Relaxed structures: P6/mmm BaAg5(11-21) on Cmcm YGe(001)

3 cells of BaAg5(11-21) on 7 of YGe(001), with [11-2-6] along [010]; the film is strained by −1.0% and −1.1% in the plane and +1.2% along its normal. The learned potential PET-MAD placed the film on the substrate, for up to three pairs of terminations. DFT then relaxed up to 6 Å on each side of the interface, with the rest of the substrate held and the rest of the film rigid, and the same atoms of each slab alone.

The interface (75 Ag, 15 Ba, 42 Ge and 42 Y atoms), relaxed in r2SCAN+rVV10:
174
Lattice="0 10.6851 0 -14.9672 5.3425 0 0 0 38.4" pbc="T T F"
Ge -12.825 4.721 7.684
Ge -8.549 4.721 7.684
Ge -4.272 4.721 7.684
Y -14.966 6.824 7.739
Y -10.689 6.824 7.739
Y -6.413 6.824 7.739
Y -2.136 6.823 7.739
Ge -14.963 10.063 7.684
Ge -10.687 10.063 7.684
Ge -6.41 10.063 7.684
Ge -2.134 10.063 7.684
Y -12.827 12.166 7.739
Y -8.551 12.166 7.739
Y -4.275 12.166 7.739
Ge -2.137 0.96 9.7
Y -10.688 3.929 9.685
Y -6.412 3.929 9.685
Y -2.136 3.929 9.685
Ge -12.828 6.303 9.7
Ge -8.551 6.303 9.7
Ge -4.275 6.303 9.7
Ge 0.001 6.303 9.7
Y -12.827 9.272 9.685
Y -8.55 9.272 9.685
Y -4.274 9.272 9.685
Ge -10.69 11.645 9.7
Ge -6.413 11.645 9.7
Y -14.965 14.614 9.685
Ge -8.552 4.486 11.72
Ge -4.276 4.486 11.72
Ge 0 4.486 11.72
Y -14.965 6.862 11.71
Y -10.689 6.862 11.71
Y -6.412 6.862 11.71
Y -2.136 6.862 11.71
Ge -10.69 9.829 11.72
Ge -6.414 9.829 11.72
Ge -2.138 9.829 11.72
Y -12.827 12.205 11.71
Y -8.55 12.205 11.71
Y -4.274 12.205 11.71
Ge -12.829 15.171 11.72
Y -6.403 3.902 13.646
Y -2.151 3.903 13.647
Ge -4.278 6.317 13.644
Ge -2.139 0.969 13.689
Y -10.705 3.904 13.673
Ge -12.827 6.306 13.688
Ge -8.553 6.316 13.655
Ge -0.002 6.318 13.653
Y -12.816 9.248 13.672
Y -8.557 9.255 13.686
Y -4.278 9.257 13.688
Ge -10.695 11.651 13.688
Ge -6.417 11.653 13.69
Y -14.964 14.597 13.684
Ge -8.53 4.464 15.589
Ge -0.02 4.465 15.587
Y 0.001 1.469 15.708
Ge -4.277 4.449 15.652
Y -10.694 6.835 15.699
Y -6.374 6.851 15.656
Y -2.179 6.852 15.654
Ge -10.694 9.789 15.728
Ge -6.41 9.795 15.707
Ge -2.14 9.796 15.708
Y -12.824 12.177 15.698
Y -8.553 12.154 15.709
Y -4.277 12.151 15.717
Ge -12.823 15.133 15.722
Y -6.43 3.864 17.508
Y -2.12 3.863 17.503
Ge -8.501 6.109 17.526
Ge -0.053 6.115 17.522
Y -10.551 3.823 17.618
Y -12.969 9.168 17.618
Ge -4.279 6.084 17.735
Y -8.529 9.21 17.696
Y -0.024 9.215 17.696
Ge -6.356 11.421 17.692
Ge -2.202 11.424 17.689
Ge -12.779 6.112 17.757
Y -4.277 9.119 17.804
Ge -10.748 11.454 17.76
Ag -0.227 1.852 19.038
Ag -8.333 12.535 19.037
Ag -6.397 6.986 19.175
Ag -2.161 6.988 19.17
Ag -12.382 4.515 19.865
Ag -11.149 9.859 19.87
Ba -4.28 1.644 20.05
Ag -6.645 9.759 19.98
Ag -1.913 9.758 19.977
Ag -7.128 4.197 20.245
Ag -1.446 4.192 20.245
Ag -12.655 7.504 20.182
Ag -10.875 12.846 20.181
Ag -4.279 5.11 20.407
Ba -9.596 6.536 20.356
Ba -13.942 11.876 20.357
Ag -14.477 5.427 21.255
Ag -9.053 10.768 21.258
Ba -4.277 8.416 22.183
Ag -6.751 6.03 22.343
Ag -1.8 6.027 22.348
Ag -7.644 8.665 22.335
Ag -0.918 8.668 22.339
Ag -10.952 8.731 22.405
Ag -1.927 11.349 22.428
Ag -6.638 11.355 22.43
Ag -12.568 14.072 22.399
Ag -5.745 3.442 22.465
Ag -2.815 3.443 22.469
Ag -11.956 6.059 22.549
Ag -11.582 11.397 22.543
Ba -14.377 8.553 22.594
Ba -9.154 13.891 22.6
Ag -9.27 6.829 23.714
Ag -4.279 12.127 23.722
Ag -14.253 12.174 23.713
Ag -1.784 2.236 24.899
Ag -10.93 4.907 24.899
Ag -7.604 4.907 24.899
Ba -4.278 4.907 24.899
Ag -0.952 4.907 24.899
Ag -11.762 7.579 24.899
Ag -6.773 7.579 24.899
Ag -1.784 7.579 24.899
Ag -12.593 10.25 24.899
Ba -9.267 10.25 24.899
Ag -5.941 10.25 24.899
Ag -2.615 10.25 24.899
Ag -11.762 12.921 24.899
Ag -6.773 12.921 24.899
Ba -14.256 15.592 24.899
Ag -14.256 8.364 26.139
Ag -4.278 8.364 26.139
Ag -9.267 13.707 26.139
Ag -1.798 3.73 27.348
Ag -6.787 9.073 27.348
Ag -11.776 14.416 27.348
Ag -0.888 1.094 27.361
Ag -6.757 3.73 27.35
Ag -12.657 6.436 27.36
Ba -9.269 6.39 27.37
Ag -5.877 6.437 27.361
Ag -2.679 6.436 27.36
Ag -11.746 9.073 27.35
Ag -1.768 9.073 27.35
Ba -14.258 11.733 27.37
Ba -4.28 11.733 27.37
Ag -10.866 11.78 27.361
Ag -7.668 11.779 27.36
Ag -4.278 4.532 28.628
Ag -9.267 9.874 28.628
Ag -14.256 15.217 28.628
Ag -5.877 2.589 29.83
Ag -2.679 2.587 29.826
Ag -11.725 5.23 29.755
Ag -6.808 5.229 29.755
Ag -1.747 5.23 29.755
Ag -10.866 7.932 29.83
Ag -7.668 7.93 29.826
Ag -0.888 7.932 29.83
Ag -11.797 10.572 29.755
Ag -6.736 10.573 29.755
Ag -1.819 10.572 29.755
Ag -12.657 13.272 29.826
Ba -14.259 7.822 30.124
Ba -4.28 7.822 30.124
Ba -9.27 13.164 30.124
Ag -9.266 5.879 30.731
Ag -14.255 11.221 30.731
Ag -4.277 11.221 30.731

The strained slab of P6/mmm BaAg5(11-21) alone (75 Ag and 15 Ba atoms), relaxed in r2SCAN+rVV10:
90
Lattice="0 10.6851 0 -14.9672 5.3425 0 0 0 24" pbc="T T F"
Ba -4.297 1.785 6.526
Ba -9.287 7.126 6.526
Ba -14.276 12.47 6.526
Ag -0.832 1.887 6.672
Ag -12.755 7.235 6.671
Ag -5.824 7.23 6.677
Ag -2.778 7.235 6.672
Ag -10.81 12.571 6.672
Ag -7.768 12.578 6.67
Ag -11.774 4.487 6.811
Ag -6.798 4.489 6.813
Ag -1.796 4.487 6.812
Ag -11.786 9.832 6.813
Ag -6.785 9.832 6.811
Ag -1.808 9.832 6.813
Ag -14.27 5.273 7.928
Ag -4.292 5.273 7.929
Ag -9.281 10.615 7.929
Ag -1.791 0.687 9.164
Ag -5.877 3.337 9.178
Ag -2.703 3.334 9.177
Ba -9.283 3.359 9.158
Ag -11.785 6.033 9.169
Ag -6.781 6.029 9.164
Ag -1.807 6.033 9.169
Ba -14.272 8.702 9.157
Ag -10.866 8.68 9.178
Ag -7.691 8.676 9.175
Ba -4.293 8.704 9.158
Ag -0.887 8.68 9.178
Ag -11.769 11.372 9.164
Ag -6.797 11.376 9.169
Ag -12.681 14.02 9.177
Ag -9.275 6.736 10.374
Ag -14.264 12.078 10.374
Ag -4.286 12.078 10.375
Ag -1.79 2.206 11.639
Ag -10.937 4.878 11.639
Ag -7.611 4.878 11.639
Ba -4.284 4.878 11.639
Ag -0.958 4.878 11.639
Ag -11.768 7.549 11.639
Ag -6.779 7.549 11.639
Ag -1.79 7.549 11.639
Ag -12.6 10.22 11.639
Ba -9.273 10.22 11.639
Ag -5.947 10.22 11.639
Ag -2.621 10.22 11.639
Ag -11.768 12.891 11.639
Ag -6.779 12.891 11.639
Ba -14.263 15.563 11.639
Ag -14.262 8.335 12.879
Ag -4.284 8.335 12.879
Ag -9.273 13.677 12.879
Ag -0.894 1.065 14.101
Ag -6.763 3.701 14.09
Ag -1.804 3.701 14.088
Ag -12.663 6.407 14.101
Ba -9.275 6.36 14.111
Ag -5.883 6.407 14.101
Ag -2.685 6.406 14.101
Ag -11.753 9.043 14.09
Ag -6.793 9.043 14.088
Ag -1.774 9.043 14.09
Ba -14.264 11.703 14.111
Ag -10.872 11.75 14.101
Ag -7.674 11.749 14.101
Ba -4.286 11.703 14.111
Ag -11.782 14.386 14.088
Ag -4.284 4.502 15.369
Ag -9.273 9.845 15.369
Ag -14.262 15.187 15.369
Ag -11.731 5.201 16.495
Ag -6.814 5.2 16.495
Ag -1.753 5.201 16.495
Ag -11.803 10.542 16.495
Ag -6.742 10.543 16.495
Ag -1.825 10.542 16.495
Ag -5.883 2.559 16.57
Ag -2.685 2.558 16.566
Ag -10.872 7.902 16.57
Ag -7.674 7.9 16.566
Ag -0.894 7.902 16.57
Ag -12.663 13.243 16.566
Ba -14.265 7.792 16.864
Ba -4.287 7.792 16.864
Ba -9.276 13.134 16.864
Ag -9.272 5.849 17.471
Ag -14.261 11.191 17.471
Ag -4.283 11.191 17.471

The interface (75 Ag, 15 Ba, 42 Ge and 42 Y atoms), relaxed in r2SCAN+rVV10:
174
Lattice="0 10.6851 0 -14.9672 5.3425 0 0 0 35.84" pbc="T T F"
Ge -12.825 4.721 6.545
Ge -8.549 4.721 6.545
Ge -4.272 4.721 6.545
Ge -14.963 10.063 6.545
Ge -10.687 10.063 6.545
Ge -6.41 10.063 6.545
Ge -2.134 10.063 6.545
Y -14.966 6.824 6.6
Y -10.689 6.824 6.6
Y -6.413 6.824 6.6
Y -2.136 6.823 6.6
Y -12.827 12.166 6.6
Y -8.551 12.166 6.6
Y -4.275 12.166 6.6
Y -10.688 3.929 8.547
Y -6.412 3.929 8.547
Y -2.136 3.929 8.547
Y -12.827 9.272 8.547
Y -8.55 9.272 8.547
Y -4.274 9.272 8.547
Y -14.965 14.614 8.547
Ge -2.137 0.96 8.561
Ge -12.828 6.303 8.561
Ge -8.551 6.303 8.561
Ge -4.275 6.303 8.561
Ge 0.001 6.303 8.561
Ge -10.69 11.645 8.561
Ge -6.413 11.645 8.561
Ge -8.552 4.486 10.582
Ge -4.276 4.486 10.582
Ge 0 4.486 10.582
Y -14.965 6.862 10.572
Y -10.689 6.862 10.572
Y -6.412 6.862 10.572
Y -2.136 6.862 10.572
Ge -10.69 9.829 10.582
Ge -6.414 9.829 10.582
Ge -2.138 9.829 10.582
Y -12.827 12.205 10.572
Y -8.55 12.205 10.572
Y -4.274 12.205 10.572
Ge -12.829 15.171 10.582
Y -10.731 3.923 12.545
Y -6.419 3.915 12.51
Y -2.139 3.921 12.535
Ge -8.569 6.322 12.514
Ge -4.265 6.318 12.521
Y -12.825 9.263 12.537
Y -8.547 9.258 12.511
Y -4.233 9.265 12.545
Ge -14.964 11.651 12.538
Ge -10.698 11.663 12.522
Ge -6.396 11.666 12.513
Ge -2.131 0.997 12.564
Ge -12.834 6.339 12.564
Y 0.001 9.286 12.592
Ge -8.605 4.486 14.481
Ge -4.313 4.491 14.534
Y -6.422 6.853 14.485
Y -2.132 6.907 14.549
Ge -10.651 9.835 14.54
Ge -6.356 9.828 14.477
Ge -14.964 9.871 14.518
Y -8.539 12.195 14.488
Y -14.963 6.88 14.607
Y -10.699 6.855 14.574
Y -12.827 12.247 14.551
Y -4.262 12.196 14.575
Ge -2.117 9.846 14.699
Ge -12.842 15.184 14.701
Y -6.567 3.799 16.397
Ge -8.557 6.077 16.444
Ge -4.295 6.205 16.42
Y -8.386 9.138 16.394
Ge -6.401 11.416 16.445
Ge -14.965 11.516 16.403
Ge -10.662 11.546 16.429
Ge -2.252 0.911 16.625
Y -2.185 4.024 16.573
Ge -12.704 6.252 16.628
Y -12.773 9.37 16.579
Y -10.621 3.813 16.676
Y -4.335 9.153 16.675
Y -14.965 14.72 16.825
Ag -14.961 7.588 17.594
Ag -6.422 6.912 17.917
Ag -8.525 12.272 17.912
Ag -4.827 4.516 18.529
Ag -10.087 9.867 18.544
Ag -3.155 6.591 18.863
Ag -11.752 11.944 18.889
Ag -2.31 9.131 19.196
Ba -5.037 11.958 19.245
Ag -12.617 14.482 19.205
Ag -1.734 1.051 19.314
Ag -7.416 3.844 19.311
Ag -13.195 6.403 19.307
Ba -9.893 6.62 19.259
Ag -7.497 9.181 19.305
Ag -2.403 3.807 19.527
Ag -12.51 9.153 19.532
Ba -14.939 11.751 19.478
Ag -4.982 8.374 20.132
Ag -9.93 13.726 20.136
Ag -14.942 8.287 20.533
Ag -2.526 7.576 21.645
Ag -12.393 12.921 21.649
Ag -11.559 4.901 21.664
Ba -5.011 5.124 21.677
Ag -7.44 7.616 21.722
Ag -3.362 10.244 21.654
Ba -9.903 10.476 21.691
Ag -7.464 12.964 21.721
Ba -14.944 15.598 21.742
Ag -2.454 2.191 21.81
Ag -8.394 4.9 21.753
Ag -12.459 7.535 21.809
Ag -6.519 10.238 21.755
Ag -1.611 4.882 21.907
Ag -13.301 10.225 21.909
Ag -9.947 6.847 22.994
Ag -14.942 12.216 23.006
Ag -4.967 12.189 22.99
Ag -6.627 3.403 24.215
Ag -3.301 3.403 24.215
Ag -12.448 6.074 24.215
Ag -7.459 6.074 24.215
Ag -2.47 6.074 24.215
Ba -14.943 8.745 24.215
Ag -11.617 8.745 24.215
Ag -8.29 8.745 24.215
Ba -4.964 8.745 24.215
Ag -1.638 8.745 24.215
Ag -12.448 11.416 24.215
Ag -7.459 11.416 24.215
Ag -2.47 11.416 24.215
Ag -13.279 14.088 24.215
Ba -9.954 14.088 24.215
Ag -4.964 5.277 25.468
Ag -9.953 10.619 25.468
Ag -14.942 15.962 25.468
Ba -4.964 1.895 26.674
Ag -1.572 1.881 26.661
Ag -12.449 4.575 26.69
Ag -7.458 4.575 26.688
Ag -2.471 4.575 26.69
Ag -13.347 7.222 26.663
Ba -9.953 7.237 26.674
Ag -6.561 7.224 26.661
Ag -3.369 7.222 26.663
Ag -12.447 9.918 26.688
Ag -7.46 9.917 26.69
Ag -2.469 9.918 26.688
Ba -14.942 12.58 26.674
Ag -11.55 12.566 26.661
Ag -8.358 12.565 26.663
Ag -9.952 3.8 27.919
Ag -14.941 9.143 27.919
Ag -4.963 9.143 27.919
Ag -7.434 3.025 29.062
Ag -2.49 3.027 29.061
Ag -12.423 8.368 29.062
Ag -7.479 8.369 29.061
Ag -2.445 8.368 29.062
Ag -12.468 13.712 29.061
Ag -11.468 5.769 29.164
Ag -8.429 5.766 29.161
Ag -1.49 5.769 29.164
Ag -13.418 11.109 29.161
Ag -6.479 11.111 29.164
Ag -3.44 11.109 29.161
Ba -14.939 5.663 29.326
Ba -4.961 5.663 29.326
Ba -9.95 11.006 29.326

The strained slab of P6/mmm BaAg5(11-21) alone (75 Ag and 15 Ba atoms), relaxed in r2SCAN+rVV10:
90
Lattice="0 10.6851 0 -14.9672 5.3425 0 0 0 24" pbc="T T F"
Ag -4.938 4.465 6.525
Ag -9.926 9.803 6.526
Ag -14.915 15.15 6.525
Ba -9.929 6.389 7.098
Ba -14.917 11.739 7.109
Ba -4.936 11.739 7.106
Ag -1.547 1.174 7.416
Ag -13.309 6.511 7.426
Ag -6.545 6.509 7.428
Ag -3.335 6.514 7.421
Ag -8.32 11.85 7.427
Ag -11.526 11.854 7.42
Ag -7.387 3.808 7.527
Ag -2.488 3.815 7.521
Ag -12.376 9.156 7.528
Ag -7.478 9.151 7.521
Ag -2.398 9.159 7.529
Ag -12.466 14.495 7.521
Ag -14.917 8.446 8.643
Ag -4.94 8.445 8.642
Ag -9.928 13.786 8.643
Ba -4.939 4.978 9.841
Ba -9.931 10.319 9.841
Ba -14.921 15.666 9.841
Ag -2.43 2.329 9.907
Ag -11.524 5.042 9.87
Ag -8.344 5.048 9.867
Ag -1.545 5.04 9.875
Ag -12.449 7.675 9.913
Ag -7.417 7.675 9.912
Ag -2.47 7.674 9.911
Ag -13.334 10.386 9.874
Ag -6.536 10.386 9.87
Ag -3.357 10.386 9.874
Ag -12.406 13.014 9.91
Ag -7.461 13.02 9.914
Ag -9.937 6.958 11.104
Ag -14.926 12.304 11.101
Ag -4.949 12.303 11.102
Ag -6.612 3.487 12.358
Ag -3.286 3.487 12.358
Ag -12.433 6.159 12.358
Ag -7.444 6.159 12.358
Ag -2.455 6.159 12.358
Ba -14.927 8.83 12.358
Ag -11.601 8.83 12.358
Ag -8.275 8.83 12.358
Ba -4.949 8.83 12.358
Ag -1.623 8.83 12.358
Ag -12.433 11.501 12.358
Ag -7.444 11.501 12.358
Ag -2.455 11.501 12.358
Ag -13.264 14.172 12.358
Ba -9.938 14.172 12.358
Ag -14.927 5.361 13.611
Ag -4.949 5.361 13.611
Ag -9.938 10.704 13.611
Ba -4.949 1.979 14.817
Ag -1.556 1.966 14.804
Ag -12.434 4.659 14.832
Ag -7.442 4.66 14.831
Ag -2.456 4.659 14.832
Ag -13.332 7.307 14.806
Ba -9.938 7.322 14.817
Ag -6.545 7.309 14.804
Ag -3.354 7.307 14.806
Ag -12.431 10.002 14.831
Ag -7.445 10.002 14.832
Ag -2.453 10.002 14.831
Ag -8.343 12.649 14.806
Ba -14.927 12.664 14.817
Ag -11.534 12.651 14.804
Ag -9.937 3.885 16.061
Ag -14.926 9.227 16.061
Ag -4.948 9.227 16.061
Ag -7.419 3.11 17.205
Ag -2.475 3.111 17.203
Ag -12.408 8.452 17.205
Ag -7.464 8.454 17.203
Ag -2.43 8.452 17.205
Ag -12.453 13.796 17.203
Ag -11.453 5.854 17.306
Ag -8.413 5.851 17.304
Ag -1.474 5.854 17.306
Ag -13.402 11.193 17.304
Ag -6.463 11.196 17.306
Ag -3.424 11.193 17.304
Ba -14.924 5.748 17.469
Ba -4.945 5.748 17.469
Ba -9.934 11.09 17.469
